Relaxed structures from a DFT study of the Cu vacancy on Al/Cu-terminated D513 Cu2Al3(11-20)

They can include metastable forms and reference structures, such as a clean host or a free molecule. Learned potentials proposed many of the starting structures, and made any amorphous part.

A slab (Al60Cu39), relaxed in r2SCAN with the first 40 atoms held:
99
Lattice="9.9833 -7.1044 0 9.9833 7.1044 0 0 0 23" pbc="T T F"
Al 6.74 -4.736 6.5
Cu 9.186 -4.736 6.5
Al 11.732 -4.736 6.5
Cu 5.789 -2.368 6.5
Al 8.235 -2.368 6.5
Cu 10.78 -2.368 6.5
Al 13.227 -2.368 6.5
Cu 15.772 -2.368 6.5
Al 0 0 6.5
Al 4.992 0 6.5
Al 9.983 0 6.5
Al 14.975 0 6.5
Cu 4.195 2.368 6.5
Al 6.74 2.368 6.5
Cu 9.186 2.368 6.5
Al 11.732 2.368 6.5
Cu 14.178 2.368 6.5
Al 8.235 4.736 6.5
Cu 10.78 4.736 6.5
Al 13.227 4.736 6.5
Cu 10.78 -5.92 8.551
Al 4.992 -3.552 8.551
Al 9.983 -3.552 8.551
Al 1.748 -1.184 8.551
Cu 4.195 -1.184 8.551
Al 6.74 -1.184 8.551
Cu 9.186 -1.184 8.551
Al 11.732 -1.184 8.551
Cu 14.178 -1.184 8.551
Al 16.723 -1.184 8.551
Al 3.243 1.184 8.551
Cu 5.789 1.184 8.551
Al 8.235 1.184 8.551
Cu 10.78 1.184 8.551
Al 13.227 1.184 8.551
Cu 15.772 1.184 8.551
Al 18.218 1.184 8.551
Al 4.992 3.552 8.551
Al 9.983 3.552 8.551
Cu 9.186 5.92 8.551
Al 6.765 -4.747 10.633
Cu 9.219 -4.714 10.646
Cu 5.746 -2.398 10.649
Cu 10.752 -2.396 10.644
Al 13.209 -2.365 10.633
Al 8.221 -2.343 10.633
Al 5.005 0.004 10.624
Al 10.008 -0.003 10.615
Al 14.976 -0.005 10.635
Al 19.958 -0.001 10.613
Cu 9.231 2.392 10.629
Al 8.207 4.754 10.646
Al 11.753 -4.77 10.654
Cu 15.722 -2.408 10.683
Al 6.745 2.338 10.66
Al 11.766 2.347 10.657
Cu 4.227 2.39 10.655
Cu 14.236 2.4 10.684
Cu 10.735 4.717 10.657
Al 13.209 4.76 10.652
Cu 9.243 -1.153 12.636
Cu 10.742 -5.964 12.651
Al 9.953 -3.544 12.734
Cu 14.231 -1.222 12.676
Cu 4.225 -1.132 12.672
Cu 5.759 1.087 12.735
Cu 10.769 1.142 12.669
Al 8.254 1.21 12.671
Cu 15.734 1.206 12.661
Cu 9.236 5.957 12.672
Al 6.764 -1.27 12.761
Al 1.76 -1.213 12.783
Al 11.751 -1.21 12.787
Al 16.745 -1.158 12.755
Al 13.227 1.149 12.765
Al 3.252 1.204 12.834
Al 18.208 1.199 12.795
Al 4.919 3.437 12.848
Al 9.965 3.535 12.753
Al 5.041 -3.462 12.856
Al 11.693 -4.721 14.715
Cu 10.781 -2.415 14.748
Cu 15.735 -2.32 14.709
Cu 14.214 2.322 14.723
Cu 9.203 -4.675 14.781
Al 6.706 -4.621 14.757
Al 13.277 -2.46 14.793
Al 8.282 -2.286 14.845
Cu 7.534 0.138 14.834
Cu 9.199 2.311 14.754
Al 6.611 2.436 14.763
Al 11.72 2.366 14.789
Al 8.247 4.713 14.775
Cu 10.733 4.729 14.758
Al 13.321 4.727 14.801
Al 10 -7.082 14.908
Al 5.128 -0.313 14.91
Al 10.064 -0.041 14.93
Al 14.986 0.007 14.903

A slab (Al60Cu39), relaxed in r2SCAN with the first 40 atoms held:
99
Lattice="9.9833 -7.1044 0 9.9833 7.1044 0 0 0 23" pbc="T T F"
Al 6.74 -4.736 6.5
Cu 9.186 -4.736 6.5
Al 11.732 -4.736 6.5
Cu 5.789 -2.368 6.5
Al 8.235 -2.368 6.5
Cu 10.78 -2.368 6.5
Al 13.227 -2.368 6.5
Cu 15.772 -2.368 6.5
Al 0 0 6.5
Al 4.992 0 6.5
Al 9.983 0 6.5
Al 14.975 0 6.5
Cu 4.195 2.368 6.5
Al 6.74 2.368 6.5
Cu 9.186 2.368 6.5
Al 11.732 2.368 6.5
Cu 14.178 2.368 6.5
Al 8.235 4.736 6.5
Cu 10.78 4.736 6.5
Al 13.227 4.736 6.5
Cu 10.78 -5.92 8.551
Al 4.992 -3.552 8.551
Al 9.983 -3.552 8.551
Al 1.748 -1.184 8.551
Cu 4.195 -1.184 8.551
Al 6.74 -1.184 8.551
Cu 9.186 -1.184 8.551
Al 11.732 -1.184 8.551
Cu 14.178 -1.184 8.551
Al 16.723 -1.184 8.551
Al 3.243 1.184 8.551
Cu 5.789 1.184 8.551
Al 8.235 1.184 8.551
Cu 10.78 1.184 8.551
Al 13.227 1.184 8.551
Cu 15.772 1.184 8.551
Al 18.218 1.184 8.551
Al 4.992 3.552 8.551
Al 9.983 3.552 8.551
Cu 9.186 5.92 8.551
Al 6.767 -4.744 10.629
Cu 9.22 -4.72 10.635
Cu 10.752 -2.403 10.635
Al 13.214 -2.369 10.614
Al 4.973 -0.015 10.62
Al 9.989 -0.014 10.618
Al 14.982 0.004 10.626
Al 6.769 2.378 10.597
Cu 9.248 2.391 10.628
Al 8.214 4.759 10.645
Al 9.985 7.1 10.618
Al 11.761 -4.782 10.667
Cu 5.748 -2.396 10.676
Cu 15.729 -2.388 10.665
Al 8.218 -2.333 10.65
Al 11.771 2.343 10.653
Cu 4.236 2.382 10.657
Cu 14.242 2.402 10.682
Cu 10.735 4.714 10.651
Al 13.21 4.75 10.666
Cu 5.778 1.216 12.558
Cu 10.758 -5.975 12.664
Al 9.977 -3.562 12.713
Cu 4.214 -1.164 12.714
Cu 9.236 -1.153 12.676
Al 11.76 -1.218 12.736
Cu 14.228 -1.194 12.664
Al 16.745 -1.154 12.746
Cu 10.756 1.132 12.654
Al 8.234 1.202 12.666
Cu 15.738 1.201 12.654
Cu 9.233 5.939 12.677
Al 14.826 -3.617 12.825
Al 1.75 -1.202 12.757
Al 6.741 -1.198 12.814
Al 13.225 1.164 12.761
Al 18.216 1.195 12.774
Al 9.979 3.518 12.763
Al 5.135 -3.47 12.88
Al 3.283 1.169 12.88
Cu 5.228 0.052 14.589
Al 11.729 -4.699 14.693
Cu 10.791 -2.42 14.715
Cu 15.721 -2.299 14.689
Cu 14.219 2.319 14.718
Al 6.507 2.457 14.703
Cu 10.729 4.722 14.748
Al 13.286 4.664 14.684
Al 6.723 -4.7 14.789
Cu 9.241 -4.729 14.761
Al 8.287 -2.393 14.787
Al 13.271 -2.408 14.809
Cu 9.141 2.248 14.756
Al 11.707 2.357 14.778
Al 8.232 4.68 14.766
Al 0.028 -0.001 14.911
Al 10.224 -0.043 14.938
Al 14.983 0.011 14.902
Al 7.559 0.145 15.321
